Relaxed surfaces of Zn4PbCl12 (P312)

Miller indices refer to the conventional cell with roughly a = 6.2 Å, c = 11.7 Å. A slab's termination, or an adsorbate's site, needn't be the most stable one. Unless it was free, the lattice is the bulk crystal's, which may come from another functional.

A (0001) slab (12 Cl, 1 Pb and 4 Zn atoms), relaxed in r2SCAN+rVV10 with the first 6 atoms held:
17
Lattice="6.2369 0 0 -3.1184 5.4013 0 0 0 23.1025" pbc="T T F"
Cl -0.981 1.872 10.131
Cl 1.988 3.616 10.131
Cl -1.007 5.315 10.131
Cl 4.157 0.002 13.179
Cl 1.042 1.801 13.179
Cl 4.157 3.599 13.179
Cl 0.94 1.857 7.25
Cl -1.981 3.659 7.25
Cl 1.041 5.287 7.25
Pb 0 0 8.709
Zn 0 3.601 8.689
Zn 0 0 14.513
Zn 3.118 1.8 14.515
Zn 0 3.601 14.513
Cl -1.038 1.8 15.855
Cl 2.079 3.602 15.855
Cl -1.04 5.4 15.855

A (2-1-12) slab (60 Cl, 5 Pb and 20 Zn atoms), relaxed in r2SCAN+rVV10 with the first 17 atoms held:
85
Lattice="10.8026 0 0 0 13.2853 0 0 0 26.0592" pbc="T T F"
Cl 3.616 2.607 12.717
Cl 1.801 9.117 12.747
Cl 9 9.115 12.75
Cl 7.273 2.537 12.849
Cl 10.716 2.549 12.826
Cl 5.403 9.115 12.75
Pb 5.401 0.787 13.03
Zn 9.002 0.787 13.03
Zn 0 7.429 13.03
Zn 3.601 7.429 13.03
Zn 7.202 7.429 13.03
Cl 7.273 12.322 13.21
Cl 10.716 12.31 13.233
Cl 1.801 5.742 13.312
Cl 5.403 5.744 13.309
Cl 9 5.744 13.31
Cl 3.616 12.252 13.342
Cl 10.393 5.303 6.434
Cl 3.647 5.196 6.47
Cl 7.322 2.481 7.039
Cl 9.618 11.841 7.063
Cl 2.412 11.883 7.09
Cl 6.026 11.923 7.136
Cl 7.11 5.784 7.435
Pb 5.381 4.026 7.647
Zn 9.107 4.026 7.565
Cl 3.893 1.951 7.849
Cl 10.653 1.997 7.779
Cl 1.618 8.663 7.941
Cl 5.214 8.712 7.944
Zn 0.581 10.696 7.893
Zn 7.78 10.706 7.904
Zn 4.182 10.755 7.922
Cl 8.829 8.67 7.952
Cl 8.996 4.106 9.928
Cl 1.872 3.985 10.065
Cl 5.302 4.09 10.136
Cl 0.071 10.627 10.186
Cl 3.657 10.635 10.202
Cl 7.271 10.627 10.188
Zn 3.585 2.259 10.282
Pb 10.785 2.286 10.27
Zn 1.804 8.837 10.296
Zn 9.021 8.84 10.308
Zn 5.411 8.859 10.307
Cl 1.87 0.556 10.397
Cl 5.331 0.546 10.505
Cl 9.029 0.474 10.606
Cl 3.569 7.2 10.603
Cl 7.165 7.203 10.625
Cl 10.773 7.19 10.613
Cl 7.165 7.656 15.434
Cl 10.773 7.668 15.446
Cl 9.029 1.099 15.453
Cl 3.569 7.659 15.456
Cl 5.331 1.027 15.555
Cl 1.87 1.017 15.663
Zn 1.804 6.022 15.763
Zn 5.411 5.999 15.752
Zn 9.021 6.019 15.752
Zn 3.585 12.599 15.778
Pb 10.785 12.572 15.789
Cl 0.071 4.232 15.873
Cl 3.657 4.223 15.858
Cl 7.271 4.232 15.872
Cl 5.302 10.768 15.924
Cl 1.872 10.874 15.995
Cl 8.996 10.753 16.131
Zn 4.182 4.104 18.137
Cl 5.214 6.146 18.116
Cl 1.618 6.196 18.118
Cl 8.829 6.189 18.107
Zn 0.581 4.163 18.167
Zn 7.78 4.152 18.156
Cl 3.893 12.907 18.21
Cl 10.653 12.861 18.281
Pb 5.381 10.833 18.412
Zn 9.107 10.833 18.495
Cl 7.11 9.074 18.624
Cl 6.026 2.936 18.923
Cl 2.412 2.976 18.97
Cl 9.618 3.017 18.997
Cl 7.322 12.378 19.021
Cl 10.393 9.556 19.625
Cl 3.647 9.663 19.589

A (11-20) slab (48 Cl, 4 Pb and 16 Zn atoms), relaxed in r2SCAN+rVV10 with the first 22 atoms held:
68
Lattice="10.8026 0 0 0 11.7303 0 0 0 26.0367" pbc="T T F"
Zn 0 0 11.459
Zn 3.601 0 11.459
Zn 7.202 0 11.459
Pb 0 5.865 11.459
Zn 3.601 5.865 11.459
Cl 1.872 4.405 12.44
Cl 5.315 4.405 12.466
Cl 1.801 10.373 12.501
Cl 5.403 10.373 12.497
Cl 9 10.373 12.498
Cl 9.017 4.405 12.59
Cl 3.616 7.326 13.447
Cl 0.002 1.357 13.539
Cl 3.599 1.357 13.539
Cl 7.202 1.357 13.536
Cl 7.273 7.326 13.597
Cl 10.716 7.326 13.571
Zn 1.8 0 14.578
Zn 5.401 0 14.578
Zn 9.002 0 14.578
Pb 5.401 5.865 14.578
Zn 9.002 5.865 14.578
Cl 10.228 6.628 6.512
Cl 3.615 6.582 6.646
Cl 6.568 1.143 7.196
Cl 2.966 1.238 7.226
Cl 10.159 1.265 7.241
Cl 6.998 7.797 7.289
Zn 9.18 6.029 8.261
Pb 5.351 6.279 8.273
Zn 4.799 0.537 8.457
Zn 8.412 0.53 8.475
Zn 1.198 0.564 8.462
Cl 7.275 4.6 8.47
Cl 10.681 4.424 9.369
Cl 3.859 4.517 9.437
Cl 0.154 10.502 9.428
Cl 3.753 10.483 9.428
Cl 7.373 10.479 9.465
Cl 9.055 7.31 10.241
Cl 1.744 1.509 10.548
Cl 5.342 1.505 10.539
Cl 1.876 7.276 10.472
Cl 5.308 7.419 10.49
Cl 8.92 1.523 10.551
Cl 10.709 4.312 15.547
Cl 3.519 10.208 15.486
Cl 7.145 10.222 15.489
Cl 10.743 10.226 15.497
Cl 7.277 4.455 15.565
Cl 3.653 4.42 15.795
Cl 5.556 1.229 16.608
Cl 9.154 1.247 16.608
Cl 1.972 1.251 16.572
Cl 9.26 7.213 16.599
Cl 5.28 7.306 16.667
Cl 1.874 7.131 17.567
Zn 3.011 11.2 17.562
Zn 6.6 11.166 17.574
Zn 10.2 11.193 17.58
Pb 10.752 5.451 17.764
Zn 3.779 5.702 17.776
Cl 1.597 3.934 18.748
Cl 4.758 10.466 18.796
Cl 8.367 10.493 18.811
Cl 1.167 10.587 18.841
Cl 9.016 5.148 19.391
Cl 4.826 5.102 19.524

A (0001) slab (24 Cl, 2 Pb and 8 Zn atoms), relaxed in r2SCAN+rVV10 with the first 17 atoms held:
34
Lattice="6.2369 0 0 -3.1184 5.4013 0 0 0 34.8328" pbc="T T F"
Cl 4.157 0.002 13.179
Cl 1.042 1.801 13.179
Cl 4.157 3.599 13.179
Zn 0 0 14.536
Zn 3.118 1.8 14.536
Zn 0 3.601 14.536
Cl 2.08 0.002 15.893
Cl 5.195 1.801 15.893
Cl 2.08 3.599 15.893
Cl 0.981 1.872 18.94
Cl -1.988 3.616 18.94
Cl 1.007 5.315 18.94
Pb 0 0 20.401
Zn 0 3.601 20.401
Cl -0.981 1.872 21.861
Cl 1.988 3.616 21.861
Cl -1.007 5.315 21.861
Cl 0.945 1.862 7.224
Cl -1.978 3.652 7.224
Cl 1.034 5.289 7.224
Pb 0 0 8.672
Zn 0 3.601 8.666
Cl -0.962 1.862 10.11
Cl 1.987 3.637 10.11
Cl -1.025 5.303 10.11
Cl 4.155 0.003 24.919
Cl 1.043 1.801 24.919
Cl 4.156 3.597 24.919
Zn 0 0 26.254
Zn 3.118 1.8 26.259
Zn 0 3.601 26.255
Cl -1.038 1.8 27.596
Cl 2.078 3.603 27.596
Cl -1.041 5.4 27.596
